Relaxed point defects in Pt3GaSi5 (Imm2)

Each is one defect in a periodic cell, named by the atoms that it adds and removes. Nearby atoms may have rearranged, and its site needn't be the most stable one. Unless it was free, the lattice is the bulk crystal's, which may come from another functional.

Al in place of one Si atom (AlGa8Pt24Si39), relaxed in r2SCAN:
72
Lattice="8.1804 0 -5.7651 -16.3608 0 0 0 12.2947 0" pbc="T T T"
Pt -8.18 4.038 -5.658
Pt -4.075 4.047 -5.669
Pt 4.075 4.047 -5.669
Pt -8.18 8.255 -5.65
Pt 0 4.081 -5.621
Pt -4.082 8.253 -5.647
Pt 0 8.253 -5.648
Pt 4.082 8.253 -5.647
Ga -10.241 0 -4.269
Ga -6.12 0 -4.269
Si -4.056 2.001 -4.279
Si 0 2 -4.286
Si 4.056 2.001 -4.279
Si -10.237 4.088 -4.264
Si -6.124 4.088 -4.264
Si -8.18 6.142 -4.295
Si -4.089 6.141 -4.293
Si 4.089 6.141 -4.293
Si 0 6.169 -4.268
Si -8.18 10.3 -4.25
Si -8.18 2.012 -4.228
Si -2.043 4.093 -4.243
Si 2.043 4.093 -4.243
Si -10.228 8.21 -4.246
Si -6.133 8.21 -4.246
Si -2.045 8.212 -4.237
Si 2.045 8.212 -4.237
Si -4.087 10.296 -4.249
Si 0 10.272 -4.219
Si 4.087 10.296 -4.249
Ga -2.042 12.284 -4.249
Ga 2.042 12.284 -4.249
Pt -10.222 6.143 -2.911
Pt -6.139 6.143 -2.911
Pt -2.053 6.153 -2.89
Pt 2.053 6.153 -2.89
Pt -10.274 2.11 -2.816
Pt -6.086 2.11 -2.816
Pt -2.029 2.105 -2.777
Pt 2.029 2.105 -2.777
Pt -10.223 10.192 -2.777
Pt -6.138 10.192 -2.777
Pt -2.052 10.184 -2.752
Pt 2.052 10.184 -2.752
Si -14.312 0.006 -1.409
Si -10.196 0.025 -1.425
Si -6.165 0.025 -1.425
Si -2.049 0.006 -1.409
Si -12.278 2.064 -1.382
Al -8.18 2.062 -1.379
Si -4.082 2.064 -1.382
Si 0 2.065 -1.367
Si -14.311 4.138 -1.366
Si -10.196 4.118 -1.373
Si -6.165 4.118 -1.373
Si -2.049 4.138 -1.366
Ga -12.253 6.148 -1.369
Ga -4.108 6.148 -1.369
Ga 0 6.148 -1.364
Ga -8.18 6.15 -1.367
Si -14.308 8.151 -1.351
Si -10.22 8.153 -1.368
Si -6.14 8.153 -1.368
Si -2.052 8.151 -1.351
Si -12.256 10.227 -1.365
Si -8.18 10.221 -1.368
Si -4.105 10.227 -1.365
Si 0 10.236 -1.355
Pt 0 0.011 -0.024
Pt -8.18 12.243 -0.001
Pt -12.253 12.289 -0.044
Pt -4.108 12.289 -0.044
